Relaxed crystal structures

PH3Cl2 (R3m), relaxed in r2SCAN+D4:
{"group": "R3m", "cell": {"a": 6.494, "c": 8.083}, "sites": [["P", "3a", 0, 0, 0], ["Cl", "3a", 0, 0, 0.2686], ["Cl", "3a", 0, 0, 0.7163], ["H", "9b", 0.8762, 0.1238, 0.9926]]}

PCl4 (Cm), relaxed in r2SCAN+D4:
{"group": "Cm", "cell": {"a": 15.617, "b": 7.26, "c": 6.08, "beta": 121.51}, "sites": [["P", "2a", 0.144, 0, 0.52], ["P", "2a", 0.5101, 0, 0.7264], ["Cl", "2a", -0.1299, 0, 1.1102], ["Cl", "2a", 0.2163, 0, 0.9176], ["Cl", "4b", 0.2149, 0.2191, 0.465], ["Cl", "2a", 0.4681, 0, 0.9816], ["Cl", "2a", 0.6583, 0, 0.9019], ["Cl", "4b", 0.4538, 0.2199, 0.5006]]}

PH2Cl2 (R3m), relaxed in r2SCAN+D4:
{"group": "R3m", "cell": {"a": 6.756, "c": 15.763}, "sites": [["P", "3a", 0, 0, 0], ["P", "3a", 0, 0, 0.4939], ["H", "3a", 0, 0, 0.1377], ["H", "9b", 0.2298, 0.7702, 0.6208], ["Cl", "3a", 0, 0, 0.2228], ["Cl", "9b", 0.1557, 0.8443, 0.4333]]}

PH5Cl4 (Cm), relaxed in r2SCAN+D4:
{"group": "Cm", "cell": {"a": 7.944, "b": 12.135, "c": 5.194, "beta": 134.88}, "sites": [["P", "2a", 0.3105, 0, 0.95], ["Cl", "2a", 0.0574, 0, -0.0469], ["Cl", "2a", 0.628, 0, 0.9113], ["Cl", "4b", 0.9731, 0.2211, 0.4162], ["H", "2a", 0.1788, 0, 0.5824], ["H", "4b", 0.4349, 0.0969, 0.1321], ["H", "4b", 0.8235, 0.141, 0.1935]]}

PH5Cl4 (Cm), relaxed in r2SCAN+rVV10:
{"group": "Cm", "cell": {"a": 7.918, "b": 12.034, "c": 5.183, "beta": 135.51}, "sites": [["P", "2a", 0.3105, 0, 0.95], ["Cl", "2a", 0.056, 0, 0.9513], ["Cl", "2a", 0.6306, 0, 0.9086], ["Cl", "4b", 0.9738, 0.223, 0.4241], ["H", "2a", 0.176, 0, 0.5777], ["H", "4b", 0.4383, 0.0977, 0.1347], ["H", "4b", 0.8244, 0.1417, 0.1952]]}

PH5Cl4 (Cc), relaxed in r2SCAN+D4:
{"group": "Cc", "cell": {"a": 7.177, "b": 12.183, "c": 7.786, "beta": 95.8}, "sites": [["P", "4a", 0, 0.2368, 0], ["H", "4a", 0.0894, 0.1461, 0.9369], ["H", "4a", 0.1013, 0.3344, 0.0004], ["H", "4a", 0.103, 0.4096, 0.5319], ["H", "4a", 0.1171, 0.1378, 0.6318], ["H", "4a", 0.3116, 0.2528, 0.4429], ["Cl", "4a", 0.1965, 0.4736, 0.4342], ["Cl", "4a", 0.2267, 0.0498, 0.6308], ["Cl", "4a", 0.4784, 0.2205, 0.1615], ["Cl", "4a", 0.4928, 0.2992, 0.7524]]}

PH4Cl3 (Cmc21), relaxed in r2SCAN+D4:
{"group": "Cmc2_1", "cell": {"a": 6.497, "b": 10.345, "c": 7.774}, "sites": [["P", "4a", 0, 0.3254, 0.328], ["Cl", "4a", 0, 0.3113, 0.0301], ["Cl", "4a", 0, 0.3394, 0.6011], ["Cl", "4a", 0, 0.0167, 0.8352], ["H", "4a", 0, 0.1176, 0.9379], ["H", "4a", 0, 0.4584, 0.3019], ["H", "8b", 0.1845, 0.2574, 0.3216]]}

PH3Cl2 (R-3m), relaxed in r2SCAN+D4:
{"group": "R-3m", "cell": {"a": 6.144, "c": 20.2}, "sites": [["P", "6c", 0, 0, 0.1238], ["Cl", "3a", 0, 0, 0], ["Cl", "3b", 0, 0, 0.5], ["Cl", "6c", 0, 0, 0.2267], ["H", "18h", 0.1309, 0.8691, 0.1147]]}

PH5Cl4 (C2/m), relaxed in r2SCAN+D4:
{"group": "C2/m", "cell": {"a": 16.118, "b": 11.485, "c": 4.798, "beta": 124.94}, "sites": [["P", "4i", 0.3466, 0, 0.0769], ["Cl", "2a", 0, 0, 0], ["Cl", "2b", 0.5, 0, 0], ["Cl", "4i", 0.2295, 0, 0.1188], ["Cl", "8j", 0.8583, 0.2219, 0.5059], ["H", "4i", 0.3003, 0, 0.7277], ["H", "8j", 0.3987, 0.1023, 0.2379], ["H", "8j", 0.9208, 0.1357, 0.6901]]}

PH4Cl3 (P-1), relaxed in r2SCAN+D4:
{"group": "P-1", "cell": {"a": 8.855, "b": 7.193, "c": 4.213, "alpha": 102.44, "beta": 94.5, "gamma": 86.44}, "sites": [["P", "2i", 0.224, 0.1422, 0.4286], ["H", "2i", 0.1223, 0.086, 0.626], ["H", "2i", 0.1739, 0.3029, 0.3009], ["H", "2i", 0.2889, -0.0072, 0.2048], ["H", "2i", 0.8318, 0.3713, 1.1692], ["Cl", "1a", 0, 0, 0], ["Cl", "1c", 1, 0.5, 0], ["Cl", "2i", 0.4041, 0.2253, 0.7454], ["Cl", "2i", 0.714, 0.312, 0.2958]]}

P2H9Cl7 (P1), relaxed in r2SCAN+D4:
{"group": "P1", "cell": {"a": 7.108, "b": 6.98, "c": 7.774, "alpha": 89.86, "beta": 98.77, "gamma": 118.32}, "sites": [["P", "1a", 0.7632, 0.2368, 0], ["P", "1a", 0.1582, 0.8157, 0.5417], ["H", "1a", 0.9115, 0.2005, 0.9262], ["H", "1a", 0.8162, 0.4561, 0.012], ["H", "1a", 0.6643, 0.5931, 0.6606], ["H", "1a", 0.9572, 0.3111, 0.6479], ["H", "1a", -0.0381, 0.6232, 0.5173], ["H", "1a", 0.1573, 1.0143, 0.5399], ["H", "1a", 0.3482, 0.8049, 0.5411], ["H", "1a", 0.2896, 1.1487, 0.1944], ["H", "1a", 0.5453, 0.0853, 0.9438], ["Cl", "1a", 0.6872, 0.7914, 0.6471], ["Cl", "1a", 0.1558, 0.3358, 0.6578], ["Cl", "1a", 0.1198, 0.8102, 0.2428], ["Cl", "1a", 0.1899, 0.82, 0.8224], ["Cl", "1a", 0.3899, 0.3536, 0.1587], ["Cl", "1a", 0.6688, 0.2953, 0.6662], ["Cl", "1a", 0.8184, 0.1738, 0.2509]]}

PH4Cl5 (Cm), relaxed in r2SCAN+D4:
{"group": "Cm", "cell": {"a": 8.056, "b": 10.963, "c": 6.107, "beta": 123.6}, "sites": [["P", "2a", 0, 0, 0], ["Cl", "2a", 0.4101, 0, 0.1818], ["Cl", "2a", 0.74, 0, -0.0309], ["Cl", "2a", 0.9457, 0, 0.6467], ["Cl", "4b", 0.6407, 0.2553, 0.4906], ["H", "4b", 0.0909, 0.1079, 0.1356], ["H", "4b", 0.543, 0.1529, 0.3628]]}
